Relaxed structures from a DFT study of the ligand transfer F* + Hhfac → hfac* + HF, which hands hfac to a top Mg atom (originally bonded to 5 F) on MgF2(110)

They can include metastable forms and reference structures, such as a clean host or a free molecule. Learned potentials proposed many of the starting structures, and made any amorphous part.

A slab (C5F102H2Mg48O2), relaxed in r2SCAN+rVV10 with the first 40 atoms held:
159
Lattice="13.0206 0 0 6.5103 12.1487 0 0 0 27.5" pbc="T T F"
F 0.002 -0.001 6
F 6.512 -0.001 6
F 6.512 3.036 6
F 13.023 3.036 6
F 6.512 6.074 6
F 13.022 6.073 6
F 6.512 9.111 6
F 13.022 9.111 6
Mg 6.51 1.518 7.135
Mg 13.02 1.518 7.135
Mg 6.51 4.555 7.135
Mg 13.02 4.555 7.135
Mg 6.51 7.592 7.135
Mg 13.02 7.592 7.135
Mg 6.51 10.629 7.135
Mg 13.02 10.629 7.135
F 2.028 1.517 7.167
F 4.482 1.518 7.162
F 8.538 1.517 7.167
F 10.992 1.518 7.162
F 4.481 4.555 7.162
F 8.538 4.554 7.167
F 10.992 4.554 7.162
F 15.048 4.555 7.167
F 4.481 7.592 7.162
F 8.538 7.591 7.167
F 10.992 7.591 7.162
F 15.048 7.592 7.167
F 8.538 10.629 7.167
F 10.992 10.629 7.162
F 15.048 10.629 7.167
F 17.503 10.629 7.162
Mg 3.255 -0.001 7.346
Mg 9.765 -0.001 7.346
Mg 3.255 3.036 7.346
Mg 9.765 3.036 7.346
Mg 3.255 6.074 7.346
Mg 9.765 6.073 7.346
Mg 9.765 9.11 7.346
Mg 16.275 9.111 7.346
F 0 0.002 8.546
F 6.512 3.036 8.548
F 13.02 3.035 8.548
F 13.019 6.07 8.547
F 6.511 6.073 8.55
F 6.515 9.113 8.55
F 13.024 9.111 8.551
F 13.02 12.147 8.55
F 9.763 0 9.259
F 3.24 3.049 9.261
F 9.762 3.035 9.259
F 9.762 6.072 9.26
F 16.267 6.071 9.269
F 9.758 9.109 9.26
F 16.268 9.106 9.26
F 9.755 12.145 9.257
Mg 3.251 1.515 10.527
F 5.213 1.514 10.521
F 7.808 1.513 10.533
Mg 9.76 1.517 10.528
F 11.715 1.516 10.522
Mg 6.505 3.034 10.527
Mg 13.012 3.035 10.52
F 5.216 4.555 10.542
F 7.809 4.553 10.534
Mg 9.76 4.554 10.528
F 11.715 4.551 10.521
Mg 6.505 6.075 10.531
Mg 13.011 6.082 10.52
F 5.217 7.598 10.532
F 7.811 7.591 10.535
Mg 9.763 7.59 10.533
F 11.714 7.601 10.51
F 14.312 7.593 10.547
Mg 6.511 9.11 10.535
Mg 13.02 9.113 10.537
F 7.807 10.631 10.538
Mg 9.765 10.624 10.533
F 11.72 10.625 10.526
F 14.316 10.636 10.542
Mg 16.272 10.631 10.527
F 18.228 10.625 10.517
Mg 13.013 12.147 10.535
Mg 19.521 12.14 10.518
F 1.284 1.513 10.556
Mg 3.251 4.569 10.581
F 14.302 4.555 10.567
Mg 16.277 7.591 10.556
F 9.777 0.008 11.816
F 3.27 3.007 11.784
F 9.768 3.035 11.811
F 3.28 6.107 11.836
F 9.779 6.065 11.816
F 9.765 9.102 11.816
F 16.271 9.137 11.803
F 9.785 12.131 11.8
F 6.496 -0.001 12.525
F 6.553 3.016 12.512
F 12.908 3.018 12.527
F 6.553 6.079 12.515
F 12.906 6.106 12.497
F 6.523 9.12 12.522
F 12.994 9.118 12.526
F 19.461 12.12 12.503
F 14.972 4.588 13.574
Mg 3.254 0.005 13.718
F 1.976 1.485 13.731
Mg 9.726 3.033 13.716
Mg 3.213 3.059 13.703
F 4.497 4.519 13.749
Mg 9.772 6.069 13.726
Mg 9.751 9.108 13.728
Mg 16.267 9.108 13.713
Mg 16.268 12.146 13.727
Mg 13.004 1.479 13.844
Mg 13.016 4.581 13.825
Mg 3.252 6.068 13.822
F 4.497 7.631 13.83
F 4.458 1.53 13.897
Mg 6.479 1.52 13.931
F 8.525 1.511 13.919
Mg 6.487 4.548 13.883
F 8.53 4.563 13.919
Mg 6.493 7.585 13.929
F 8.531 7.575 13.924
F 10.984 7.589 13.948
Mg 13.022 7.597 13.94
F 15.028 7.614 13.873
Mg 6.506 10.618 13.942
F 8.529 10.634 13.9
F 10.981 10.625 13.923
Mg 13.008 10.631 13.943
F 15.038 10.636 13.907
F 17.497 10.636 13.94
F 10.987 1.541 13.967
F 10.994 4.518 13.965
F 13.054 6.031 15.043
F 0.023 0.024 15.058
F 6.49 0.008 15.079
F 13.241 3.021 15.085
F 6.477 3.052 15.071
F 6.434 6.044 15.07
F 6.531 9.102 15.079
F 13.011 9.111 15.084
H 14.54 3.042 15.65
O 2.536 3.279 15.702
O 3.503 5.856 15.86
F 3.4 0.772 16.542
C 3.236 3.101 16.812
C 4.111 5.396 16.812
F 5.045 7.561 17.135
C 4.075 4.033 17.304
C 3.049 1.729 17.436
F 1.758 1.541 17.729
C 4.921 6.374 17.699
F 6.129 5.882 17.986
H 4.686 3.786 18.159
F 3.774 1.555 18.532
F 4.252 6.523 18.865

A slab (C5F102H2Mg48O2), relaxed in r2SCAN+rVV10 with the first 40 atoms held:
159
Lattice="13.0206 0 0 6.5103 12.1487 0 0 0 27.5" pbc="T T F"
F 0.002 -0.001 6
F 6.512 -0.001 6
F 6.512 3.036 6
F 13.023 3.036 6
F 6.512 6.074 6
F 13.022 6.073 6
F 6.512 9.111 6
F 13.022 9.111 6
Mg 6.51 1.518 7.135
Mg 13.02 1.518 7.135
Mg 6.51 4.555 7.135
Mg 13.02 4.555 7.135
Mg 6.51 7.592 7.135
Mg 13.02 7.592 7.135
Mg 6.51 10.629 7.135
Mg 13.02 10.629 7.135
F 2.028 1.517 7.167
F 4.482 1.518 7.162
F 8.538 1.517 7.167
F 10.992 1.518 7.162
F 4.481 4.555 7.162
F 8.538 4.554 7.167
F 10.992 4.554 7.162
F 15.048 4.555 7.167
F 4.481 7.592 7.162
F 8.538 7.591 7.167
F 10.992 7.591 7.162
F 15.048 7.592 7.167
F 8.538 10.629 7.167
F 10.992 10.629 7.162
F 15.048 10.629 7.167
F 17.503 10.629 7.162
Mg 3.255 -0.001 7.346
Mg 9.765 -0.001 7.346
Mg 3.255 3.036 7.346
Mg 9.765 3.036 7.346
Mg 3.255 6.074 7.346
Mg 9.765 6.073 7.346
Mg 9.765 9.11 7.346
Mg 16.275 9.111 7.346
F 13.02 0.002 8.546
F 6.512 3.036 8.548
F 13.02 3.035 8.548
F 6.511 6.073 8.55
F 13.019 6.07 8.547
F 6.515 9.113 8.55
F 13.024 9.111 8.551
F 13.02 12.147 8.55
F 9.764 0 9.259
F 3.241 3.049 9.261
F 9.763 3.035 9.259
F 9.763 6.073 9.26
F 16.268 6.072 9.269
F 9.758 9.11 9.259
F 16.269 9.105 9.26
F 9.756 12.144 9.257
Mg 3.252 1.514 10.527
F 5.213 1.514 10.522
F 7.809 1.513 10.531
Mg 9.76 1.517 10.528
F 11.716 1.516 10.522
Mg 6.506 3.034 10.526
Mg 13.013 3.035 10.52
F 5.216 4.555 10.542
F 7.81 4.553 10.531
Mg 9.761 4.554 10.527
F 11.716 4.551 10.521
Mg 6.506 6.075 10.53
Mg 13.012 6.082 10.52
F 5.218 7.598 10.532
F 7.812 7.591 10.533
Mg 9.764 7.59 10.533
F 11.715 7.601 10.51
F 14.313 7.593 10.547
Mg 6.511 9.109 10.535
Mg 13.021 9.112 10.537
F 7.807 10.631 10.538
Mg 9.766 10.624 10.534
F 11.721 10.625 10.527
F 14.316 10.636 10.541
Mg 16.272 10.631 10.527
F 18.228 10.624 10.516
Mg 13.014 12.147 10.535
Mg 19.521 12.139 10.518
F 1.284 1.513 10.555
Mg 3.252 4.57 10.582
F 14.302 4.556 10.566
Mg 16.277 7.59 10.558
F 9.777 0.008 11.816
F 3.269 3.008 11.781
F 9.767 3.036 11.812
F 3.28 6.108 11.838
F 9.779 6.064 11.816
F 9.766 9.102 11.815
F 16.271 9.137 11.804
F 9.786 12.131 11.801
F 6.557 3.016 12.51
F 12.91 3.019 12.526
F 6.555 6.078 12.513
F 12.908 6.107 12.497
F 6.523 9.119 12.521
F 12.996 9.117 12.526
F 13.008 12.147 12.524
F 19.46 12.119 12.502
F 14.973 4.589 13.575
Mg 3.255 0.006 13.72
F 1.975 1.484 13.725
Mg 9.727 3.033 13.717
Mg 3.212 3.058 13.699
F 4.499 4.517 13.745
Mg 9.773 6.069 13.726
Mg 9.753 9.108 13.728
Mg 16.268 9.107 13.714
Mg 16.269 12.145 13.727
Mg 13.004 1.478 13.841
Mg 13.017 4.581 13.825
Mg 3.255 6.066 13.828
F 4.499 7.629 13.833
F 4.459 1.531 13.892
Mg 6.48 1.52 13.93
F 8.526 1.51 13.92
Mg 6.489 4.546 13.88
F 8.531 4.563 13.92
Mg 6.495 7.585 13.928
F 8.532 7.576 13.922
F 10.985 7.589 13.948
Mg 13.024 7.596 13.942
F 15.031 7.612 13.879
Mg 6.507 10.617 13.942
F 8.53 10.634 13.899
F 10.982 10.625 13.922
Mg 13.008 10.63 13.943
F 15.039 10.635 13.908
F 17.497 10.635 13.94
F 10.988 1.54 13.964
F 10.995 4.518 13.962
F 13.053 6.03 15.044
F 0.024 0.024 15.056
F 6.489 0.008 15.079
F 13.238 3.019 15.083
F 6.477 3.051 15.069
F 6.438 6.042 15.066
F 6.533 9.101 15.078
F 13.012 9.111 15.085
H 14.537 3.036 15.647
O 2.533 3.271 15.696
O 3.519 5.841 15.868
F 3.381 0.747 16.498
C 3.243 3.076 16.796
C 4.133 5.366 16.809
F 5.085 7.521 17.151
C 4.093 3.998 17.288
C 3.053 1.699 17.408
F 1.764 1.519 17.717
C 4.963 6.326 17.697
F 6.172 5.821 17.956
H 4.713 3.739 18.134
F 3.793 1.505 18.49
F 4.315 6.459 18.877

A slab (C5F102H2Mg48O2), relaxed in r2SCAN+rVV10 with the first 40 atoms held:
159
Lattice="13.0206 0 0 6.5103 12.1487 0 0 0 27.5" pbc="T T F"
F 0.002 -0.001 6
F 6.512 -0.001 6
F 6.512 3.036 6
F 13.023 3.036 6
F 6.512 6.074 6
F 13.022 6.073 6
F 6.512 9.111 6
F 13.022 9.111 6
Mg 6.51 1.518 7.135
Mg 13.02 1.518 7.135
Mg 6.51 4.555 7.135
Mg 13.02 4.555 7.135
Mg 6.51 7.592 7.135
Mg 13.02 7.592 7.135
Mg 6.51 10.629 7.135
Mg 13.02 10.629 7.135
F 2.028 1.517 7.167
F 4.482 1.518 7.162
F 8.538 1.517 7.167
F 10.992 1.518 7.162
F 4.481 4.555 7.162
F 8.538 4.554 7.167
F 10.992 4.554 7.162
F 15.048 4.555 7.167
F 4.481 7.592 7.162
F 8.538 7.591 7.167
F 10.992 7.591 7.162
F 15.048 7.592 7.167
F 8.538 10.629 7.167
F 10.992 10.629 7.162
F 15.048 10.629 7.167
F 17.503 10.629 7.162
Mg 3.255 -0.001 7.346
Mg 9.765 -0.001 7.346
Mg 3.255 3.036 7.346
Mg 9.765 3.036 7.346
Mg 3.255 6.074 7.346
Mg 9.765 6.073 7.346
Mg 9.765 9.11 7.346
Mg 16.275 9.111 7.346
F 0 0.002 8.541
F 13.022 3.035 8.546
F 6.511 6.073 8.548
F 13.021 6.071 8.548
F 6.514 9.112 8.547
F 6.511 3.036 8.551
F 13.023 9.11 8.551
F 13.021 12.147 8.551
F 3.246 0.014 9.261
F 3.241 3.043 9.277
F 9.764 3.035 9.256
F 3.246 6.056 9.268
F 9.762 6.075 9.257
F 9.761 9.11 9.256
F 16.266 9.106 9.256
F 16.272 12.147 9.256
Mg 6.503 0 10.535
F 5.21 1.517 10.533
F 7.808 1.514 10.536
Mg 9.761 1.516 10.526
F 11.719 1.515 10.521
Mg 6.504 3.035 10.534
Mg 13.015 3.038 10.514
F 5.212 4.552 10.54
F 7.808 4.554 10.533
Mg 9.761 4.556 10.525
F 11.717 4.555 10.519
Mg 6.504 6.073 10.527
Mg 13.014 6.079 10.525
F 5.213 7.597 10.521
F 7.809 7.592 10.534
Mg 9.764 7.594 10.531
F 11.717 7.598 10.517
F 14.314 7.592 10.544
Mg 16.275 7.585 10.533
Mg 6.509 9.109 10.528
Mg 13.019 9.112 10.537
F 7.808 10.628 10.526
Mg 9.766 10.632 10.52
F 11.721 10.626 10.523
F 14.316 10.632 10.543
Mg 16.272 10.627 10.525
F 18.228 10.624 10.508
Mg 6.505 12.139 10.507
F 1.286 1.517 10.559
Mg 3.252 1.532 10.568
Mg 3.252 4.546 10.597
F 14.307 4.555 10.567
F 9.775 -0.001 11.805
F 9.771 3.036 11.8
F 3.271 6.101 11.821
F 9.781 6.071 11.807
F 9.772 9.112 11.804
F 16.279 9.12 11.797
F 9.78 12.128 11.799
F 3.263 3.02 11.869
F 6.527 3.023 12.514
F 12.942 3.036 12.508
F 6.519 6.083 12.502
F 12.943 6.097 12.509
F 6.507 9.123 12.513
F 12.998 9.109 12.526
F 13.002 12.144 12.523
F 19.48 12.112 12.485
Mg 3.251 0.003 13.705
Mg 9.731 3.033 13.705
F 14.988 4.594 13.719
Mg 9.76 6.074 13.717
Mg 9.765 9.114 13.715
Mg 16.271 9.108 13.706
Mg 16.263 12.144 13.715
F 1.978 1.478 13.781
Mg 13.006 1.483 13.8
F 4.491 4.554 13.841
Mg 3.26 6.071 13.758
F 4.463 1.503 13.946
Mg 6.485 1.517 13.937
F 8.528 1.508 13.899
F 10.984 1.529 13.91
Mg 3.211 3.046 13.873
F 10.988 4.534 13.945
Mg 6.495 4.556 13.905
F 8.533 4.561 13.882
Mg 13.014 4.572 13.853
F 4.491 7.615 13.878
Mg 6.508 7.599 13.911
F 8.538 7.599 13.882
F 10.988 7.586 13.943
Mg 13.021 7.588 13.945
F 15.037 7.603 13.885
Mg 6.504 10.626 13.937
F 8.53 10.632 13.9
F 10.986 10.628 13.922
Mg 13.013 10.627 13.939
F 15.041 10.625 13.892
F 17.496 10.634 13.925
F 13.016 0.04 15.038
F 13.077 3.001 15.046
F 6.541 6.081 15.044
F 6.534 3.046 15.062
F 13.046 6.034 15.068
F 6.519 9.11 15.071
F 13.02 9.106 15.082
F 13.035 12.145 15.077
O 2.747 3.196 15.899
F 3.324 5.971 15.93
H 13.45 2.442 16.367
F 4.928 4.72 16.742
C 2.723 3.892 16.921
C 3.689 5.098 16.954
O 13.368 2.073 17.31
C 14.986 3.673 18.093
F 3.626 5.815 18.067
C 13.985 2.744 18.219
H 15.249 4.236 18.974
C 13.427 2.412 19.604
F 12.155 2.82 19.691
F 13.459 1.093 19.805
F 14.12 3.003 20.581

A slab (C5F101HMg48O2), relaxed in r2SCAN+rVV10 with the first 40 atoms held:
157
Lattice="13.0206 0 0 6.5103 12.1487 0 0 0 27.5" pbc="T T F"
F 0.002 -0.001 6
F 6.512 -0.001 6
F 6.512 3.036 6
F 13.023 3.036 6
F 6.512 6.074 6
F 13.022 6.073 6
F 6.512 9.111 6
F 13.022 9.111 6
Mg 6.51 1.518 7.135
Mg 13.02 1.518 7.135
Mg 6.51 4.555 7.135
Mg 13.02 4.555 7.135
Mg 6.51 7.592 7.135
Mg 13.02 7.592 7.135
Mg 6.51 10.629 7.135
Mg 13.02 10.629 7.135
F 2.028 1.517 7.167
F 4.482 1.518 7.162
F 8.538 1.517 7.167
F 10.992 1.518 7.162
F 4.481 4.555 7.162
F 8.538 4.554 7.167
F 10.992 4.554 7.162
F 15.048 4.555 7.167
F 4.481 7.592 7.162
F 8.538 7.591 7.167
F 10.992 7.591 7.162
F 15.048 7.592 7.167
F 8.538 10.629 7.167
F 10.992 10.629 7.162
F 15.048 10.629 7.167
F 17.503 10.629 7.162
Mg 3.255 -0.001 7.346
Mg 9.765 -0.001 7.346
Mg 3.255 3.036 7.346
Mg 9.765 3.036 7.346
Mg 3.255 6.074 7.346
Mg 9.765 6.073 7.346
Mg 9.765 9.11 7.346
Mg 16.275 9.111 7.346
F 6.509 0.001 8.544
F 6.508 3.039 8.548
F 13.015 3.052 8.531
F 6.51 6.074 8.546
F 6.507 9.107 8.544
F 13.014 9.095 8.53
F 6.508 12.144 8.544
F 13.016 6.074 8.557
F 3.259 0.012 9.26
F 9.79 3.04 9.261
F 3.241 3.054 9.279
F 9.803 6.075 9.261
F 16.248 6.062 9.278
F 9.791 9.106 9.26
F 16.261 9.094 9.263
F 16.277 12.145 9.256
Mg 6.513 0.017 10.53
F 1.294 1.496 10.5
F 5.218 1.527 10.541
F 7.819 1.526 10.51
Mg 9.767 1.514 10.535
F 11.717 1.495 10.484
Mg 6.513 3.043 10.532
Mg 13.023 2.999 10.472
F 7.824 4.558 10.501
Mg 9.769 4.552 10.53
Mg 6.516 6.073 10.526
Mg 13.026 6.074 10.518
F 5.216 7.589 10.539
F 7.823 7.594 10.503
Mg 9.768 7.596 10.532
Mg 6.511 9.104 10.525
Mg 13.02 9.146 10.471
F 7.814 10.615 10.512
Mg 9.766 10.635 10.528
F 11.721 10.647 10.49
F 14.319 10.644 10.488
Mg 16.276 10.628 10.531
F 18.231 10.618 10.523
Mg 6.512 12.128 10.531
Mg 3.256 1.527 10.572
Mg 3.256 4.549 10.624
F 5.219 4.56 10.553
F 11.737 4.561 10.578
F 14.288 4.554 10.599
F 11.737 7.59 10.58
F 14.291 7.598 10.587
Mg 16.277 7.585 10.57
F 9.762 0.001 11.813
F 9.795 3.044 11.82
F 9.78 6.073 11.808
F 16.239 6.101 11.835
F 9.796 9.103 11.82
F 16.246 9.137 11.811
F 9.76 12.119 11.805
F 3.215 3.009 11.856
F 12.942 2.895 12.428
F 12.979 9.243 12.437
F 6.55 0.002 12.511
F 6.61 3.037 12.502
F 6.627 6.086 12.495
F 6.556 9.115 12.499
F 6.493 12.116 12.517
F 12.951 6.087 12.66
Mg 13.03 4.368 13.644
F 4.526 4.562 13.647
Mg 3.262 0.024 13.727
Mg 9.779 3.026 13.737
F 14.942 4.578 13.703
Mg 9.734 6.074 13.709
F 4.505 7.617 13.743
Mg 13.026 7.777 13.664
Mg 9.77 9.128 13.737
Mg 16.285 9.086 13.742
Mg 16.273 12.133 13.731
F 4.517 1.487 13.774
Mg 3.265 6.054 13.823
F 14.965 7.611 13.79
F 1.998 1.491 13.852
Mg 6.505 1.544 13.923
F 8.55 1.52 13.914
F 10.998 1.507 13.921
Mg 3.26 3.055 13.876
F 8.568 4.543 13.94
Mg 6.49 4.56 13.894
F 11.046 4.603 13.924
Mg 6.502 7.59 13.899
F 8.571 7.604 13.92
F 11.045 7.553 13.937
Mg 6.515 10.606 13.934
F 8.55 10.638 13.906
F 11.007 10.634 13.925
F 15.045 10.61 13.921
F 17.504 10.617 13.9
Mg 13.032 1.451 13.951
Mg 13.028 10.695 13.951
F 12.985 3.071 14.985
F 6.484 6.077 15.04
F 12.999 9.082 15.002
F 6.557 0.038 15.08
F 6.474 3.061 15.061
F 6.548 9.086 15.052
F 6.488 12.108 15.091
O 3.37 3.194 15.821
O 16.2 6.067 15.766
F 17.232 8.278 16.662
C 4.068 3.473 16.816
C 3.906 5.921 16.777
F 4.595 1.154 16.872
C 4.377 4.737 17.331
C 4.231 7.234 17.516
C 4.584 2.261 17.622
F 5.815 2.451 18.107
F 5.42 7.22 18.119
H 5.009 4.792 18.204
F 16.314 7.474 18.452
F 3.764 2.034 18.668
